Relaxed structures: ZnS/AlP on ZnS(110)

Each layer is strained to the substrate's lattice, and an alloy is one quasirandom cell.

A superlattice of the two layers (Al8P8S8Zn8), relaxed in r2SCAN:
32
Lattice="3.7979 0 0 0 5.371 0 0 0 30.8129" pbc="T T T"
Zn 0 0.005 0.871
S 1.899 3.967 0.943
Zn 1.899 2.576 2.837
S 0 1.238 2.857
S 1.899 3.921 4.738
Zn 0 5.265 4.753
Zn 1.899 2.578 6.642
S 0 1.236 6.651
S 1.899 3.921 8.542
Zn 0 5.264 8.549
Zn 1.899 2.581 10.446
S 0 1.237 10.453
S 1.899 3.927 12.338
Zn 0 5.265 12.352
S 0 1.283 14.248
Zn 1.899 2.692 14.322
Al 0 0.05 16.2
P 1.899 4.083 16.169
P 0 1.427 18.108
Al 1.899 2.798 18.128
Al 0 0.109 20.066
P 1.899 4.113 20.081
P 0 1.429 22.019
Al 1.899 2.796 22.032
Al 0 0.11 23.97
P 1.899 4.115 23.984
P 0 1.427 25.922
Al 1.899 2.795 25.937
Al 0 0.113 27.876
P 1.899 4.112 27.895
P 0 1.397 29.836
Al 1.899 2.735 29.804
